Relaxed surfaces of PbO2 (Pnma)

Miller indices refer to the conventional cell with roughly a = 8.3 Å, b = 3.5 Å, c = 5.7 Å. A slab's termination, or an adsorbate's site, needn't be the most stable one. Unless it was free, the lattice is the bulk crystal's, which may come from another functional.

A (101) slab (24 O and 12 Pb atoms), relaxed in r2SCAN:
36
Lattice="3.5116 0 0 0 9.8565 0 0 0 28.4514" pbc="T T F"
O 0.878 6.865 6.918
Pb 2.634 7.173 8.048
O 2.634 9.378 8.377
O 0.878 2.224 8.643
O 2.634 5.366 9.397
Pb 0.878 0.082 9.591
Pb 2.634 3.155 9.646
O 0.878 7.602 9.577
O 2.634 1.162 10.566
O 0.878 3.798 10.873
Pb 0.878 5.944 10.993
O 0.878 9.408 11.788
O 2.634 6.764 11.945
Pb 2.634 0.401 12.773
O 2.634 2.578 13.05
O 0.878 5.195 13.269
O 0.878 0.878 14.23
Pb 2.634 6.286 14.177
O 2.634 8.576 14.222
Pb 0.878 3.168 14.275
O 2.634 4.26 15.183
O 0.878 6.876 15.401
Pb 0.878 9.054 15.678
O 0.878 2.69 16.507
O 2.634 0.046 16.663
Pb 2.634 3.51 17.458
O 2.634 5.657 17.578
O 0.878 8.293 17.885
Pb 0.878 6.3 18.806
O 2.634 1.852 18.875
Pb 2.634 9.372 18.861
O 0.878 4.088 19.054
O 2.634 7.23 19.809
O 0.878 0.076 20.075
Pb 0.878 2.281 20.404
O 2.634 2.59 21.533

A (001) slab (16 O and 8 Pb atoms), relaxed in r2SCAN:
24
Lattice="3.5116 0 0 0 8.0888 0 0 0 27.1709" pbc="T T F"
O 0.878 1.282 7.343
Pb 2.634 1.129 8.49
O 2.634 7.022 9.065
O 2.634 2.936 9.767
O 0.878 0.883 10.087
Pb 0.878 6.873 10.439
Pb 0.878 2.775 11.151
O 0.878 4.961 11.412
O 2.634 7.053 11.834
O 2.634 3.143 12.523
O 0.878 1.126 12.909
Pb 2.634 5.301 13.066
Pb 2.634 1.256 14.105
O 0.878 5.171 14.262
O 2.634 7.187 14.648
O 2.634 3.009 15.337
O 0.878 0.917 15.759
Pb 0.878 6.82 16.02
Pb 0.878 2.829 16.732
O 0.878 4.928 17.084
O 2.634 6.98 17.404
O 2.634 2.978 18.106
Pb 2.634 5.173 18.681
O 0.878 5.326 19.827

A (100) slab (16 O and 8 Pb atoms), relaxed in r2SCAN:
24
Lattice="3.5116 0 0 0 5.6323 0 0 0 28.8178" pbc="T T F"
O 2.634 3.157 7.258
O 2.634 0.504 7.371
Pb 0.878 1.924 7.747
Pb 2.634 4.723 9.033
O 0.878 3.493 9.328
O 0.878 0.588 9.482
O 2.634 5.052 11.253
O 2.634 2.154 11.462
Pb 0.878 0.844 11.699
Pb 2.634 3.663 13.079
O 0.878 4.966 13.314
O 0.878 2.228 13.52
O 2.634 3.404 15.298
O 2.634 0.667 15.504
Pb 0.878 1.97 15.739
Pb 2.634 4.788 17.119
O 0.878 3.478 17.356
O 0.878 0.581 17.565
O 2.634 5.044 19.336
O 2.634 2.139 19.49
Pb 0.878 0.909 19.785
Pb 2.634 3.708 21.071
O 0.878 5.128 21.447
O 0.878 2.475 21.56

A (201) slab (32 O and 16 Pb atoms), relaxed in r2SCAN:
48
Lattice="3.5116 0 0 0 13.8679 0 0 0 26.8005" pbc="T T F"
O 2.634 3.449 7.257
O 0.878 0.174 7.368
O 0.878 8.517 7.543
Pb 2.634 1.378 8.044
O 2.634 11.415 7.994
Pb 0.878 4.335 8.428
Pb 2.634 9.243 8.468
O 2.634 5.638 8.853
Pb 0.878 12.337 8.983
O 0.878 2.286 9.078
O 2.634 13.671 9.545
O 0.878 10.198 9.751
O 2.634 8.132 10.405
O 0.878 4.621 10.674
Pb 2.634 5.998 11.146
O 0.878 12.635 11.24
O 2.634 2.114 11.398
Pb 0.878 9.091 11.65
Pb 2.634 13.789 11.84
O 0.878 6.944 12.103
Pb 0.878 3.055 12.327
O 2.634 10.229 12.269
O 2.634 4.469 12.794
O 0.878 0.866 13.017
O 2.634 12.716 13.783
O 0.878 9.113 14.007
O 0.878 3.353 14.531
Pb 2.634 10.528 14.473
O 2.634 6.638 14.697
Pb 0.878 13.661 14.96
Pb 2.634 4.491 15.151
O 0.878 11.468 15.403
O 2.634 0.948 15.561
Pb 0.878 7.584 15.654
O 2.634 8.961 16.127
O 0.878 5.45 16.396
O 2.634 3.384 17.049
O 0.878 13.779 17.255
O 2.634 11.296 17.722
Pb 2.634 1.245 17.817
O 0.878 7.944 17.947
Pb 0.878 4.339 18.332
Pb 2.634 9.247 18.373
O 0.878 2.167 18.807
Pb 0.878 12.204 18.757
O 2.634 5.065 19.258
O 2.634 13.408 19.433
O 0.878 10.133 19.544
